Relaxed structures from a DFT study of these cases:
- the reaction Zr* + F* + HCOOH(g) → Zr(HCOO)* + HF(g) at a top Zr atom (originally bonded to 6 F) on β-ZrF4(100)
- the reaction Zr(HCOO)* + 3 F* → Zr vacancy + ZrF3(HCOO)(g) at a top Zr atom (originally bonded to 6 F) on β-ZrF4(100)
- the reaction Zr* + 4 F* → Zr vacancy + ZrF4(g) at a top Zr atom (originally bonded to 6 F) on β-ZrF4(100)
- the reaction Zr* + 4 F* + HCOOH(g) → Zr vacancy + ZrF3(HCOO)(g) + HF(g) at a top Zr atom (originally bonded to 6 F) on β-ZrF4(100)
- the etch reaction ZrF4(s) + HCOOH(g) → ZrF3(HCOO)(g) + HF(g) of bulk ZrF4 (C2/c)
- a top Zr atom (originally bonded to 6 F) carrying 1 HCOO (the surface has 1 F fewer) on β-ZrF4(100)

They can include metastable forms and reference structures, such as a clean host or a free molecule. Learned potentials proposed many of the starting structures, and made any amorphous part.

A slab (1 C, 127 F, 1 H, 2 O and 32 Zr atoms), relaxed in r2SCAN+rVV10 with the first 54 atoms held:
163
Lattice="12.5928 0 0 3.1541 12.1914 0 0 0 32.5" pbc="T T F"
F 8.293 0.229 6.013
F 3.203 1.425 6
F 3.574 6.325 6.014
F 11.076 7.521 6
F 10.513 4.226 6.604
F 6.764 6.041 6.618
F 5.794 10.322 6.604
F 14.638 12.137 6.618
F 1.495 4.386 6.896
F 9.369 10.482 6.896
F 5.878 0.895 7.079
F 13.751 6.991 7.079
F 4.005 3.724 7.285
F 11.879 9.819 7.285
Zr 4.113 1.719 7.613
Zr 2.83 5.574 7.57
Zr 11.987 7.815 7.613
Zr 10.704 11.67 7.57
F 10.845 2.102 8.087
F 6.126 8.197 8.088
F 8.74 5.354 8.188
F 4.021 11.45 8.188
F 11.486 5.972 8.32
F 6.767 12.068 8.32
F 4.787 5.819 8.4
F 12.66 11.915 8.4
Zr 11.532 0.152 8.48
Zr 10.416 4.125 8.471
Zr 6.812 6.248 8.48
Zr 5.697 10.221 8.471
F 7.436 0.999 9.049
F 2.662 2.151 9
F 2.717 7.094 9.049
F 10.536 8.247 9.001
F 0.376 1.393 9.327
F 5.309 2.244 9.284
F 8.855 3.015 9.265
F 12.305 3.808 9.312
F 6.688 4.335 9.289
F 8.249 7.488 9.327
F 13.182 8.34 9.285
F 4.135 9.111 9.265
F 7.586 9.904 9.312
F 14.561 10.431 9.289
F 2.225 4.56 9.396
F 10.1 10.656 9.396
F 10.72 0.757 10.428
Zr 7.088 2.545 10.386
Zr 1.327 2.974 10.4
F 10.132 5.055 10.414
F 6.001 6.853 10.428
Zr 2.369 8.641 10.386
Zr 9.201 9.069 10.4
F 5.413 11.15 10.414
F 6.211 0.955 11.442
F 1.833 1.197 11.439
F 9.704 7.279 11.45
F 8.637 1.645 11.509
F 12.274 2.466 11.548
F 3.093 3.341 11.502
F 5.621 3.479 11.548
F 8.027 4.049 11.479
F 13.4 4.651 11.54
F 14.083 7.06 11.452
F 3.923 7.732 11.48
F 10.961 9.429 11.497
F 3.311 10.14 11.465
F 8.668 10.74 11.535
F 7.567 8.551 11.565
F 13.491 9.583 11.551
F 12.212 0.092 12.339
Zr 4.662 11.487 12.338
Zr 10.607 1.464 12.363
F 10.287 3.486 12.388
Zr 9.385 5.388 12.352
F 7.497 6.188 12.38
Zr 5.887 7.564 12.368
F 5.577 9.585 12.375
F 5.105 5.684 12.754
F 11.392 5.683 12.782
F 6.672 11.782 12.759
F 12.958 11.796 12.776
F 2.704 5.194 13.124
F 10.558 11.261 13.124
F 4.619 1.79 13.161
Zr 4.306 3.822 13.169
Zr 13.409 5.996 13.167
F 12.48 7.884 13.162
Zr 12.177 9.91 13.176
Zr 8.678 12.076 13.153
F 1.52 0.674 13.936
F 6.926 1.241 13.969
F 9.33 1.818 14.038
F 11.823 1.864 14.026
F 13.106 4.061 14.012
F 9.383 6.743 13.968
F 2.169 7.358 14.005
F 4.565 7.894 13.958
F 8.367 10.137 14.035
F 3.92 10.446 14.019
F 2.687 2.862 14.066
F 6.237 3.632 14.053
F 8.664 4.312 14.085
F 7.085 7.971 14.077
F 10.535 8.918 14.05
F 14.107 9.759 14.057
F 4.851 0.174 15.087
Zr 0.974 2.318 15.115
Zr 7.798 2.701 15.125
F 4.186 4.639 15.106
F 12.722 6.285 15.126
Zr 8.85 8.402 15.138
Zr 3.112 8.85 15.141
F 12.021 10.669 15.104
F 4.905 9.238 16.1
F 0.204 0.694 16.173
F 8.241 0.907 16.221
F 2.592 1.469 16.22
F 6.067 2.161 16.207
F 8.067 6.757 16.183
F 3.499 7.048 16.193
F 13.92 8.366 16.227
F 12.084 3.078 16.302
F 1.853 3.905 16.269
F 10.486 7.508 16.252
F 9.758 9.968 16.257
F 9.448 3.109 16.414
F 7.275 4.259 16.44
F 7.453 9.134 16.491
F 2.727 10.369 16.495
Zr 4.469 1.09 17.043
Zr 3.332 5.135 17.036
Zr 12.396 7.258 17.057
Zr 11.222 11.21 17.066
F 6.68 11.456 17.16
F 13.279 11.531 17.189
F 4.112 3.193 17.28
F 11.581 5.346 17.306
F 5.355 5.742 17.278
F 14.116 6.107 17.419
F 11.911 9.266 17.408
F 9.335 12.128 17.419
Zr 7.301 5.735 17.872
Zr 15.204 11.942 17.921
F 10.871 1.503 17.996
Zr 10.773 3.572 17.951
Zr 5.98 9.563 17.963
F 9.237 5.164 18.065
F 4.429 10.96 18.239
F 7.083 7.623 18.481
F 4.617 8.367 18.578
O 0.736 1.233 18.85
F 4.272 1.162 18.911
O 12.638 3.367 18.932
F 3.363 5.058 18.916
F 12.254 7.233 18.935
F 11.306 11.379 18.933
C 0.838 2.427 19.218
F 6.895 4.777 19.438
F 6.882 10.104 19.528
F 14.625 11.265 19.575
F 10.001 3.327 19.655
H 1.708 2.691 19.832

A slab (1 C, 127 F, 1 H, 2 O and 32 Zr atoms), relaxed in r2SCAN+rVV10 with the first 54 atoms held:
163
Lattice="12.5928 0 0 3.1541 12.1914 0 0 0 32.5" pbc="T T F"
F 8.293 0.229 6.013
F 3.203 1.425 6
F 3.574 6.325 6.014
F 11.076 7.521 6
F 10.513 4.226 6.604
F 6.764 6.041 6.618
F 5.794 10.322 6.604
F 14.638 12.137 6.618
F 1.495 4.386 6.896
F 9.369 10.482 6.896
F 5.878 0.895 7.079
F 13.751 6.991 7.079
F 4.005 3.724 7.285
F 11.879 9.819 7.285
Zr 4.113 1.719 7.613
Zr 2.83 5.574 7.57
Zr 11.987 7.815 7.613
Zr 10.704 11.67 7.57
F 10.845 2.102 8.087
F 6.126 8.197 8.088
F 8.74 5.354 8.188
F 4.021 11.45 8.188
F 11.486 5.972 8.32
F 6.767 12.068 8.32
F 4.787 5.819 8.4
F 12.66 11.915 8.4
Zr 11.532 0.152 8.48
Zr 10.416 4.125 8.471
Zr 6.812 6.248 8.48
Zr 5.697 10.221 8.471
F 7.436 0.999 9.049
F 2.662 2.151 9
F 2.717 7.094 9.049
F 10.536 8.247 9.001
F 0.376 1.393 9.327
F 5.309 2.244 9.284
F 8.855 3.015 9.265
F 12.305 3.808 9.312
F 6.688 4.335 9.289
F 8.249 7.488 9.327
F 13.182 8.34 9.285
F 4.135 9.111 9.265
F 7.586 9.904 9.312
F 14.561 10.431 9.289
F 2.225 4.56 9.396
F 10.1 10.656 9.396
F 10.72 0.757 10.428
Zr 7.088 2.545 10.386
Zr 1.327 2.974 10.4
F 10.132 5.055 10.414
F 6.001 6.853 10.428
Zr 2.369 8.641 10.386
Zr 9.201 9.069 10.4
F 5.413 11.15 10.414
F 14.081 7.05 11.443
F 9.712 7.285 11.446
F 6.217 0.956 11.451
F 1.831 1.194 11.458
F 8.644 1.647 11.488
F 3.093 3.339 11.492
F 8.03 4.057 11.454
F 13.388 4.641 11.539
F 3.916 7.734 11.489
F 10.958 9.441 11.499
F 13.485 9.572 11.54
F 3.307 10.15 11.464
F 8.667 10.745 11.54
F 12.283 2.458 11.569
F 5.625 3.475 11.56
F 7.574 8.549 11.568
Zr 9.379 5.39 12.341
Zr 4.665 11.486 12.346
F 12.211 0.093 12.373
Zr 10.611 1.463 12.369
F 10.291 3.485 12.394
F 7.492 6.192 12.362
Zr 5.885 7.559 12.365
F 5.58 9.577 12.35
F 12.959 11.781 12.742
F 5.093 5.681 12.758
F 11.385 5.679 12.781
F 6.662 11.778 12.795
F 2.69 5.179 13.121
F 12.474 7.883 13.146
F 10.561 11.269 13.143
F 4.605 1.784 13.155
Zr 4.297 3.813 13.173
Zr 13.399 5.987 13.155
Zr 12.175 9.913 13.172
Zr 8.682 12.083 13.162
F 1.481 0.647 13.995
F 6.912 1.247 13.99
F 9.297 1.776 13.973
F 2.655 2.839 14.048
F 13.091 4.054 14.045
F 8.598 4.329 14.009
F 9.372 6.751 13.963
F 2.174 7.349 13.979
F 4.579 7.89 13.976
F 14.108 9.742 14.017
F 8.357 10.145 14.032
F 3.96 10.406 14.01
F 11.805 1.851 14.101
F 6.214 3.636 14.086
F 7.082 7.967 14.073
F 10.537 8.936 14.051
F 4.879 0.199 15.105
Zr 7.832 2.713 15.124
F 4.154 4.612 15.103
F 12.733 6.3 15.098
Zr 8.846 8.41 15.125
Zr 3.087 8.835 15.111
F 12.057 10.692 15.119
Zr 0.967 2.316 15.162
F 9.612 3.204 16.058
F 8.297 0.935 16.242
F 2.663 1.464 16.217
F 6.087 2.224 16.229
F 8.066 6.792 16.219
F 3.485 7.035 16.203
F 10.458 7.55 16.224
F 13.937 8.345 16.237
F 4.843 9.156 16.212
F 9.734 10.01 16.242
F 1.902 3.877 16.274
F 2.706 10.455 16.297
F 0.285 0.729 16.383
F 12.173 3.109 16.447
F 7.413 4.234 16.525
F 7.43 9.154 16.46
Zr 3.344 5.138 17.037
Zr 12.362 7.218 17.035
Zr 4.522 1.148 17.053
F 5.399 5.667 17.142
Zr 11.208 11.208 17.072
F 11.45 5.375 17.153
F 6.857 11.426 17.163
F 11.905 9.247 17.346
F 6.234 0.002 17.421
F 4.126 3.227 17.387
F 14.084 6.055 17.399
F 13.246 11.541 17.396
Zr 10.627 3.562 17.919
Zr 7.296 5.756 17.893
Zr 6.002 9.684 17.92
F 4.605 11.228 18.02
Zr 15.202 11.832 17.969
F 11.14 1.538 18.087
F 9.24 5.343 18.221
F 6.768 7.668 18.363
F 8.966 2.872 18.601
O 14.974 9.858 18.846
F 4.288 1.119 18.914
F 3.49 5.358 18.904
F 12.284 7.216 18.916
O 4.335 8.745 18.854
F 11.191 11.199 18.95
C 3.115 8.893 19.158
F 11.65 3.904 19.466
F 6.857 10.069 19.548
F 6.785 5.062 19.558
H 2.659 8.081 19.739
F 12.418 0.093 19.761

A slab (1 C, 127 F, 1 H, 2 O and 32 Zr atoms), relaxed in r2SCAN+rVV10 with the first 54 atoms held:
163
Lattice="12.5928 0 0 3.1541 12.1914 0 0 0 32.5" pbc="T T F"
F 8.293 0.229 6.013
F 3.203 1.425 6
F 3.574 6.325 6.014
F 11.076 7.521 6
F 10.513 4.226 6.604
F 6.764 6.041 6.618
F 5.794 10.322 6.604
F 14.638 12.137 6.618
F 1.495 4.386 6.896
F 9.369 10.482 6.896
F 5.878 0.895 7.079
F 13.751 6.991 7.079
F 4.005 3.724 7.285
F 11.879 9.819 7.285
Zr 4.113 1.719 7.613
Zr 2.83 5.574 7.57
Zr 11.987 7.815 7.613
Zr 10.704 11.67 7.57
F 10.845 2.102 8.087
F 6.126 8.197 8.088
F 8.74 5.354 8.188
F 4.021 11.45 8.188
F 11.486 5.972 8.32
F 6.767 12.068 8.32
F 4.787 5.819 8.4
F 12.66 11.915 8.4
Zr 11.532 0.152 8.48
Zr 10.416 4.125 8.471
Zr 6.812 6.248 8.48
Zr 5.697 10.221 8.471
F 7.436 0.999 9.049
F 2.662 2.151 9
F 2.717 7.094 9.049
F 10.536 8.247 9.001
F 0.376 1.393 9.327
F 5.309 2.244 9.284
F 8.855 3.015 9.265
F 12.305 3.808 9.312
F 6.688 4.335 9.289
F 8.249 7.488 9.327
F 13.182 8.34 9.285
F 4.135 9.111 9.265
F 7.586 9.904 9.312
F 14.561 10.431 9.289
F 2.225 4.56 9.396
F 10.1 10.656 9.396
F 10.72 0.757 10.428
Zr 7.088 2.545 10.386
Zr 1.327 2.974 10.4
F 10.132 5.055 10.414
F 6.001 6.853 10.428
Zr 2.369 8.641 10.386
Zr 9.201 9.069 10.4
F 5.413 11.15 10.414
F 6.197 0.959 11.445
F 14.084 7.044 11.434
F 9.71 7.284 11.443
F 1.835 1.196 11.453
F 8.637 1.642 11.491
F 3.098 3.345 11.491
F 8.029 4.053 11.462
F 13.395 4.638 11.545
F 3.92 7.74 11.494
F 10.953 9.437 11.509
F 13.488 9.575 11.543
F 3.308 10.152 11.457
F 8.666 10.747 11.534
F 12.284 2.458 11.569
F 5.622 3.471 11.56
F 7.572 8.551 11.567
Zr 9.383 5.391 12.341
Zr 4.663 11.485 12.342
F 12.212 0.095 12.363
Zr 10.608 1.463 12.367
F 10.29 3.483 12.384
F 7.494 6.191 12.364
Zr 5.889 7.561 12.368
F 5.581 9.581 12.365
F 12.957 11.784 12.741
F 5.089 5.687 12.755
F 11.387 5.676 12.777
F 6.666 11.781 12.791
F 2.691 5.184 13.14
F 12.47 7.88 13.125
F 10.559 11.266 13.139
F 4.604 1.788 13.196
Zr 4.3 3.818 13.175
Zr 13.401 5.993 13.155
Zr 12.178 9.914 13.175
Zr 8.684 12.08 13.158
F 6.916 1.266 13.947
F 1.491 0.648 13.979
F 9.306 1.792 13.984
F 2.634 2.853 14.017
F 13.07 4.059 14.049
F 8.627 4.344 14.024
F 9.39 6.768 13.955
F 2.184 7.369 13.95
F 4.591 7.895 13.987
F 14.085 9.741 14.039
F 8.376 10.113 14.01
F 3.923 10.411 13.998
F 11.809 1.843 14.094
F 6.232 3.664 14.062
F 7.087 7.951 14.079
F 10.576 8.939 14.102
F 4.908 0.14 15.113
Zr 0.976 2.318 15.135
Zr 7.815 2.727 15.113
F 4.169 4.59 15.116
F 12.743 6.314 15.095
Zr 8.85 8.402 15.136
Zr 3.094 8.825 15.118
F 12.05 10.753 15.111
F 9.574 3.193 16.123
F 8.203 0.955 16.207
F 2.662 1.494 16.173
F 6.035 2.197 16.177
F 8.086 6.755 16.211
F 3.496 7.019 16.179
F 13.951 8.328 16.219
F 4.811 9.261 16.197
F 0.311 0.692 16.335
F 1.88 3.896 16.266
F 10.463 7.558 16.262
F 9.724 10.013 16.254
F 15.225 10.477 16.297
F 12.146 3.059 16.438
F 7.35 4.214 16.523
F 7.417 9.139 16.454
Zr 4.494 1.116 17.047
Zr 11.2 11.235 17.039
Zr 3.344 5.136 17.056
Zr 12.377 7.23 17.051
F 6.688 11.466 17.146
F 11.474 5.37 17.156
F 5.396 5.728 17.21
F 13.236 11.848 17.238
F 11.953 9.304 17.292
F 4.116 3.21 17.364
F 14.086 6.068 17.432
F 9.364 12.16 17.465
Zr 10.711 3.519 17.945
Zr 7.315 5.733 17.905
Zr 15.158 11.798 17.888
Zr 6.015 9.603 17.972
F 9.231 5.155 18.217
F 4.449 11.127 18.265
F 11.588 1.556 18.364
F 7.033 7.656 18.447
F 9.188 2.589 18.634
F 4.611 8.552 18.728
O 14.464 9.888 18.766
F 4.277 1.124 18.911
F 3.457 5.225 18.925
F 12.181 7.264 18.919
F 11.346 11.251 18.919
F 11.623 4.034 19.512
F 6.799 4.943 19.527
F 6.941 10.166 19.512
C 14.461 10.422 19.91
O 14.852 11.63 20.013
H 14.125 9.869 20.793

A slab (1 C, 127 F, 1 H, 2 O and 32 Zr atoms), relaxed in r2SCAN+rVV10 with the first 54 atoms held:
163
Lattice="12.5928 0 0 3.1541 12.1914 0 0 0 32.5" pbc="T T F"
F 8.293 0.229 6.013
F 3.203 1.425 6
F 3.574 6.325 6.014
F 11.076 7.521 6
F 10.513 4.226 6.604
F 6.764 6.041 6.618
F 5.794 10.322 6.604
F 14.638 12.137 6.618
F 1.495 4.386 6.896
F 9.369 10.482 6.896
F 5.878 0.895 7.079
F 13.751 6.991 7.079
F 4.005 3.724 7.285
F 11.879 9.819 7.285
Zr 4.113 1.719 7.613
Zr 2.83 5.574 7.57
Zr 11.987 7.815 7.613
Zr 10.704 11.67 7.57
F 10.845 2.102 8.087
F 6.126 8.197 8.088
F 8.74 5.354 8.188
F 4.021 11.45 8.188
F 11.486 5.972 8.32
F 6.767 12.068 8.32
F 4.787 5.819 8.4
F 12.66 11.915 8.4
Zr 11.532 0.152 8.48
Zr 10.416 4.125 8.471
Zr 6.812 6.248 8.48
Zr 5.697 10.221 8.471
F 7.436 0.999 9.049
F 2.662 2.151 9
F 2.717 7.094 9.049
F 10.536 8.247 9.001
F 0.376 1.393 9.327
F 5.309 2.244 9.284
F 8.855 3.015 9.265
F 12.305 3.808 9.312
F 6.688 4.335 9.289
F 8.249 7.488 9.327
F 13.182 8.34 9.285
F 4.135 9.111 9.265
F 7.586 9.904 9.312
F 14.561 10.431 9.289
F 2.225 4.56 9.396
F 10.1 10.656 9.396
F 10.72 0.757 10.428
Zr 7.088 2.545 10.386
Zr 1.327 2.974 10.4
F 10.132 5.055 10.414
F 6.001 6.853 10.428
Zr 2.369 8.641 10.386
Zr 9.201 9.069 10.4
F 5.413 11.15 10.414
F 6.203 0.957 11.443
F 1.831 1.193 11.448
F 14.087 7.046 11.44
F 8.64 1.644 11.489
F 3.088 3.343 11.507
F 8.029 4.054 11.456
F 13.4 4.639 11.55
F 9.703 7.289 11.451
F 3.921 7.742 11.491
F 10.973 9.428 11.479
F 3.312 10.155 11.46
F 8.658 10.742 11.527
F 12.281 2.46 11.567
F 5.621 3.475 11.56
F 7.557 8.557 11.559
F 13.508 9.573 11.559
Zr 9.383 5.386 12.339
Zr 4.66 11.49 12.349
F 12.21 0.1 12.371
Zr 10.609 1.463 12.368
F 10.291 3.484 12.392
F 7.495 6.193 12.361
Zr 5.884 7.562 12.367
F 5.57 9.588 12.392
F 12.964 11.78 12.741
F 5.092 5.686 12.757
F 11.395 5.682 12.768
F 6.663 11.785 12.777
F 2.692 5.186 13.149
F 12.484 7.887 13.142
F 10.558 11.266 13.083
Zr 8.678 12.075 13.149
F 4.606 1.787 13.17
Zr 4.299 3.816 13.183
Zr 13.408 5.997 13.161
Zr 12.173 9.913 13.163
F 1.494 0.669 13.974
F 6.907 1.229 13.979
F 9.291 1.77 13.973
F 8.608 4.325 14.009
F 9.391 6.73 13.962
F 2.188 7.383 13.973
F 4.583 7.902 13.988
F 10.535 8.921 14.027
F 8.372 10.134 14.022
F 3.893 10.439 14.027
F 11.799 1.863 14.1
F 2.664 2.851 14.072
F 6.227 3.638 14.067
F 13.076 4.057 14.056
F 7.091 7.959 14.065
F 14.08 9.768 14.104
F 4.852 0.167 15.095
Zr 7.819 2.71 15.112
F 4.187 4.626 15.113
F 12.753 6.313 15.096
Zr 8.858 8.385 15.117
Zr 3.107 8.841 15.147
F 11.974 10.714 15.073
Zr 0.962 2.324 15.161
F 9.61 3.185 16.066
F 4.902 9.295 16.13
F 8.218 0.963 16.237
F 2.611 1.472 16.236
F 6.045 2.195 16.188
F 8.061 6.749 16.185
F 3.517 7.051 16.204
F 10.477 7.548 16.224
F 13.939 8.337 16.237
F 9.735 9.983 16.242
F 0.265 0.664 16.292
F 1.891 3.916 16.261
F 7.461 9.124 16.449
F 12.184 3.027 16.525
F 7.396 4.209 16.519
F 2.739 10.342 16.568
Zr 4.488 1.108 17.02
Zr 12.376 7.224 17.046
Zr 11.194 11.222 17.032
F 13.236 11.676 17.041
Zr 3.356 5.144 17.056
F 11.499 5.346 17.097
F 6.708 11.436 17.145
F 5.414 5.718 17.218
F 4.118 3.2 17.334
F 11.937 9.285 17.35
F 14.102 6.083 17.432
F 9.339 12.144 17.436
Zr 10.619 3.604 17.921
Zr 7.34 5.716 17.91
Zr 6.048 9.518 17.943
Zr 15.071 11.9 17.922
F 11.039 1.53 18.209
F 9.311 5.388 18.194
F 7.093 7.639 18.469
O 4.551 11.08 18.493
F 8.933 2.964 18.598
F 4.62 8.411 18.567
F 4.226 1.11 18.894
F 3.467 5.191 18.925
F 12.148 7.19 18.907
F 11.366 11.363 18.895
O 0.731 0.791 19.28
C 4.745 12.084 19.287
F 14.487 10.856 19.375
F 11.633 3.915 19.478
F 6.834 4.93 19.534
F 6.922 10.137 19.513
H 5.633 12.108 19.921

A molecule (1 C, 3 F, 1 H, 2 O and 1 Zr atoms), relaxed in r2SCAN+rVV10:
8
pbc="F F F"
Zr 0.658 0.746 0.012
F -0.023 2.235 -0.939
F 1.077 1.469 1.715
F 2.329 0.142 -0.64
O -0.686 -0.642 1.054
C -1.039 -1.182 -0.042
O -0.554 -0.763 -1.126
H -1.763 -2.005 -0.034
